Relaxed structures: P-3m1 CaMg2N2(0001) on R-3c Al2O3(0001)

7 cells of CaMg2N2(0001) on 4 of Al2O3(0001), with [41-50] along [1-210]; the film is strained by +1.9% and +1.9% in the plane and −1.1% along its normal. The learned potential PET-MAD placed the film on the substrate, for up to three pairs of terminations. DFT then relaxed up to 6 Å on each side of the interface, with the rest of the substrate held and the rest of the film rigid, and the same atoms of each slab alone.

The interface (64 Al, 21 Ca, 42 Mg, 42 N and 96 O atoms), relaxed in r2SCAN+rVV10:
265
Lattice="9.4981 0 0 -4.7491 8.2256 0 0 0 48" pbc="T T F"
Al 0.001 2.742 7.155
Al 4.75 2.742 7.155
Al -2.374 6.855 7.155
Al 2.375 6.855 7.155
O 3.249 0.062 7.348
O 7.998 0.062 7.348
O 0.804 1.268 7.348
O 5.553 1.268 7.348
O 3.071 2.781 7.347
O 7.82 2.781 7.347
O 0.875 4.175 7.348
O 5.624 4.175 7.348
O -1.571 5.381 7.348
O 3.178 5.381 7.348
O 0.697 6.894 7.347
O 5.446 6.894 7.347
Al 2.375 1.37 8.23
Al 7.124 1.37 8.23
Al 0 5.483 8.23
Al 4.749 5.483 8.23
Al 0 0 8.494
Al 4.749 0 8.494
Al -2.374 4.112 8.494
Al 2.375 4.112 8.494
O 1.637 0.089 9.495
O 6.386 0.089 9.495
O 3.853 1.371 9.496
O 8.602 1.371 9.496
O 1.634 2.649 9.494
O 6.383 2.649 9.494
O -0.737 4.202 9.495
O 4.012 4.202 9.495
O 1.478 5.484 9.496
O 6.227 5.484 9.496
O -0.74 6.762 9.494
O 4.009 6.762 9.494
Al 0 2.741 10.369
Al 4.749 2.741 10.369
Al -2.375 6.854 10.369
Al 2.375 6.854 10.369
Al 2.374 1.371 10.826
Al 7.123 1.371 10.826
Al 0 5.484 10.826
Al 4.749 5.484 10.826
O 0.727 1.482 11.672
O 5.476 1.482 11.672
O -1.454 2.742 11.672
O 3.295 2.742 11.672
O 0.727 4.001 11.672
O 5.476 4.001 11.672
O -1.647 5.595 11.672
O 3.102 5.595 11.672
O -3.829 6.855 11.672
O 0.92 6.855 11.672
O -1.647 8.114 11.672
O 3.102 8.114 11.672
Al 0 0 12.51
Al 4.749 0 12.51
Al -2.375 4.113 12.51
Al 2.375 4.113 12.51
Al 0 2.742 12.992
Al 4.749 2.742 12.992
Al -2.375 6.855 12.992
Al 2.374 6.855 12.992
O 1.454 0 13.83
O 6.203 0 13.83
O -0.727 1.26 13.83
O 4.022 1.26 13.83
O 1.647 2.853 13.83
O 6.396 2.853 13.83
O -0.92 4.113 13.83
O 3.829 4.113 13.83
O -3.102 5.372 13.83
O 1.647 5.372 13.83
O -0.727 6.966 13.83
O 4.022 6.966 13.83
Al 2.374 1.371 14.669
Al 7.124 1.371 14.669
Al 0 5.484 14.669
Al 4.749 5.484 14.669
Al 0 0 15.151
Al 4.749 0 15.151
Al -2.375 4.113 15.151
Al 2.375 4.113 15.151
O 3.102 0.111 15.989
O 7.851 0.111 15.989
O 0.92 1.371 15.989
O 5.669 1.371 15.989
O 3.102 2.631 15.989
O 7.851 2.631 15.989
O 0.727 4.224 15.989
O 5.476 4.224 15.989
O -1.454 5.484 15.989
O 3.295 5.484 15.989
O 0.727 6.743 15.989
O 5.476 6.743 15.989
Al 0 2.742 16.827
Al 4.749 2.742 16.827
Al -2.375 6.855 16.827
Al 2.374 6.855 16.827
Al 2.374 1.371 17.31
Al 7.124 1.371 17.31
Al 0 5.484 17.31
Al 4.749 5.484 17.31
O -0.727 1.482 18.148
O 4.022 1.482 18.148
O 1.454 2.742 18.148
O 6.203 2.742 18.148
O -0.727 4.001 18.148
O 4.022 4.001 18.148
O -3.102 5.595 18.148
O 1.647 5.595 18.148
O -0.92 6.855 18.148
O 3.829 6.855 18.148
O -3.102 8.114 18.148
O 1.647 8.114 18.148
Al 4.749 0 18.959
Al 2.418 4.119 19.016
Al 7.096 4.147 19.017
Al 4.733 8.185 19.016
Al 0 2.742 19.327
Al 4.746 2.749 19.497
Al -2.379 6.849 19.497
Al 2.382 6.853 19.497
O 3.273 0.017 20.254
O 8.06 0.007 20.302
O 5.502 1.27 20.254
O 3.087 2.864 20.302
O -1.648 5.355 20.302
O 0.723 6.939 20.253
O 0.711 1.376 20.42
O -1.539 2.81 20.42
O 0.828 4.04 20.42
O 5.672 4.112 20.37
O 3.102 5.37 20.369
O -4.024 6.968 20.369
Al 7.081 1.331 21.252
Al 2.431 1.354 21.252
Al -0.013 5.54 21.252
Al 4.749 0 21.527
Al 4.749 5.484 21.489
Al 2.41 4.147 21.682
Al 7.077 4.126 21.682
Al 4.761 8.179 21.682
Al 0 2.742 21.854
O 6.319 0.128 22.352
O 3.853 1.296 22.353
O -0.674 6.802 22.353
O 1.651 0.039 22.519
O 8.606 1.352 22.475
O 1.65 2.665 22.474
O 6.332 2.664 22.519
O -0.758 4.21 22.475
O 1.515 5.523 22.52
O 3.949 4.148 22.593
O 6.306 5.459 22.594
O 3.992 6.845 22.593
Al 4.655 2.583 23.226
Al -2.19 6.853 23.225
Al 2.284 7.015 23.225
Mg 2.279 1.286 24.126
Mg 7.097 1.496 24.126
Mg 0.121 5.445 24.126
Mg 3.266 4.245 24.721
Mg 6.563 4.82 24.721
Mg 4.417 7.388 24.721
N 4.039 2.246 24.93
Mg 0 2.743 24.935
N -1.59 6.489 24.93
N 2.299 7.718 24.929
N 0.7 0.869 25.403
N 7.525 3.073 25.403
N 1.273 4.286 25.403
N 4.749 5.484 25.517
Ca 4.749 0.001 26.208
Ca 5.403 3.438 26.821
Ca 2.649 5.941 26.821
Ca -3.304 7.075 26.822
Ca 8.148 1.164 26.932
Ca 2.041 2.363 26.932
Ca -0.692 4.701 26.932
N 2.706 0.398 28.39
N 6.114 1.571 28.39
N -0.001 2.743 28.443
N 3.394 3.874 28.427
N -2.678 5.117 28.428
N 0.677 6.259 28.39
N 4.031 7.463 28.427
Mg 4.748 5.485 28.912
Mg 0.669 0.769 28.98
Mg 4.097 1.896 28.957
Mg 7.453 3.15 28.98
Mg 1.374 4.309 28.98
Mg -1.316 6.714 28.957
Mg 1.967 7.843 28.957
Mg 2.713 0.393 30.639
Mg 6.105 1.568 30.639
Mg -0.001 2.743 30.639
Mg 3.392 3.918 30.639
Mg -2.714 5.093 30.639
Mg 0.678 6.268 30.639
Mg 4.07 7.443 30.639
N 0.678 0.784 31.189
N 4.07 1.959 31.189
N 7.462 3.134 31.189
N 1.356 4.309 31.189
N 4.748 5.484 31.189
N -1.358 6.66 31.189
N 2.035 7.835 31.189
Ca 4.749 0.001 32.791
Ca 8.141 1.176 32.791
Ca 2.035 2.351 32.791
Ca 5.427 3.526 32.791
Ca -0.679 4.701 32.791
Ca 2.713 5.876 32.791
Ca -3.393 7.051 32.791
N 2.713 0.393 34.392
N 6.106 1.568 34.392
N 0 2.743 34.392
N 3.392 3.918 34.392
N -2.714 5.093 34.392
N 0.678 6.269 34.392
N 4.07 7.444 34.392
Mg 0.678 0.784 34.941
Mg 4.07 1.96 34.941
Mg 7.463 3.135 34.941
Mg 1.357 4.31 34.941
Mg 4.749 5.485 34.941
Mg -1.357 6.66 34.941
Mg 2.035 7.835 34.941
Mg 2.713 0.392 36.608
Mg 6.105 1.567 36.608
Mg -0.001 2.743 36.608
Mg 3.392 3.918 36.608
Mg -2.714 5.093 36.608
Mg 0.678 6.268 36.608
Mg 4.07 7.443 36.608
N 0.678 0.784 37.147
N 4.071 1.959 37.147
N 7.463 3.134 37.147
N 1.357 4.309 37.147
N 4.749 5.484 37.147
N -1.357 6.659 37.147
N 2.035 7.835 37.147
Ca 4.748 0.006 38.755
Ca 8.141 1.181 38.755
Ca 2.035 2.356 38.755
Ca 5.427 3.531 38.755
Ca -0.679 4.707 38.755
Ca 2.713 5.882 38.755
Ca -3.393 7.057 38.755
N 2.715 0.391 40.342
N 6.107 1.566 40.342
N 0.001 2.741 40.342
N 3.393 3.917 40.342
N -2.713 5.092 40.342
N 0.679 6.267 40.342
N 4.071 7.442 40.342
Mg 0.679 0.782 40.918
Mg 4.071 1.957 40.918
Mg 7.463 3.132 40.918
Mg 1.357 4.307 40.918
Mg 4.749 5.482 40.918
Mg -1.357 6.658 40.918
Mg 2.035 7.833 40.918

The strained slab of P-3m1 CaMg2N2(0001) alone (21 Ca, 42 Mg and 42 N atoms), relaxed in r2SCAN+rVV10:
105
Lattice="9.4981 0 0 -4.7491 8.2256 0 0 0 30.24" pbc="T T F"
Mg 2.712 0.394 6.986
Mg 6.104 1.569 6.986
Mg -0.002 2.744 6.986
Mg 3.39 3.919 6.985
Mg -2.716 5.095 6.985
Mg 0.676 6.27 6.986
Mg 4.068 7.445 6.985
N 0.676 0.786 7.574
N 4.069 1.961 7.574
N 7.461 3.136 7.574
N 1.355 4.311 7.574
N 4.747 5.486 7.573
N -1.359 6.661 7.574
N 2.033 7.836 7.574
Ca 4.747 0.003 9.148
Ca 8.14 1.177 9.147
Ca 2.034 2.354 9.147
Ca 5.426 3.528 9.146
Ca -0.681 4.703 9.147
Ca 2.712 5.878 9.146
Ca -3.394 7.054 9.146
N 2.713 0.395 10.745
N 6.105 1.57 10.745
N -0.001 2.745 10.745
N 3.391 3.92 10.745
N -2.715 5.095 10.745
N 0.677 6.27 10.745
N 4.069 7.445 10.745
Mg 0.677 0.786 11.297
Mg 4.069 1.962 11.297
Mg 7.461 3.136 11.297
Mg 1.355 4.312 11.297
Mg 4.748 5.487 11.297
Mg -1.358 6.662 11.297
Mg 2.034 7.837 11.297
Mg 2.713 0.395 12.969
Mg 6.105 1.57 12.969
Mg -0.001 2.745 12.969
Mg 3.391 3.92 12.969
Mg -2.715 5.095 12.969
Mg 0.677 6.27 12.969
Mg 4.07 7.445 12.969
N 0.677 0.786 13.519
N 4.07 1.962 13.519
N 7.462 3.137 13.519
N 1.356 4.312 13.519
N 4.748 5.487 13.519
N -1.358 6.662 13.519
N 2.034 7.837 13.519
Ca 4.748 0.003 15.121
Ca 8.14 1.178 15.121
Ca 2.034 2.353 15.121
Ca 5.427 3.528 15.121
Ca -0.679 4.703 15.121
Ca 2.713 5.878 15.121
Ca -3.393 7.053 15.121
N 2.713 0.395 16.722
N 6.105 1.57 16.722
N -0.001 2.745 16.722
N 3.392 3.921 16.722
N -2.714 5.096 16.722
N 0.678 6.271 16.722
N 4.07 7.446 16.722
Mg 0.678 0.787 17.272
Mg 4.07 1.962 17.272
Mg 7.462 3.137 17.272
Mg 1.357 4.312 17.272
Mg 4.749 5.487 17.272
Mg -1.357 6.662 17.272
Mg 2.035 7.837 17.272
Mg 2.713 0.395 18.938
Mg 6.105 1.57 18.938
Mg -0.001 2.745 18.938
Mg 3.391 3.92 18.938
Mg -2.715 5.095 18.938
Mg 0.677 6.27 18.938
Mg 4.07 7.445 18.938
N 0.678 0.786 19.477
N 4.07 1.961 19.477
N 7.462 3.136 19.477
N 1.356 4.311 19.477
N 4.749 5.487 19.477
N -1.357 6.662 19.477
N 2.035 7.837 19.477
Ca 4.748 0.008 21.085
Ca 8.14 1.183 21.085
Ca 2.034 2.358 21.085
Ca 5.426 3.534 21.085
Ca -0.679 4.709 21.085
Ca 2.713 5.884 21.085
Ca -3.393 7.059 21.085
N 2.714 0.394 22.672
N 6.106 1.569 22.672
N 0 2.744 22.672
N 3.393 3.919 22.672
N -2.713 5.094 22.672
N 0.679 6.269 22.672
N 4.071 7.444 22.672
Mg 0.678 0.784 23.249
Mg 4.07 1.96 23.249
Mg 7.463 3.135 23.249
Mg 1.357 4.31 23.249
Mg 4.749 5.485 23.249
Mg -1.357 6.66 23.249
Mg 2.035 7.835 23.249
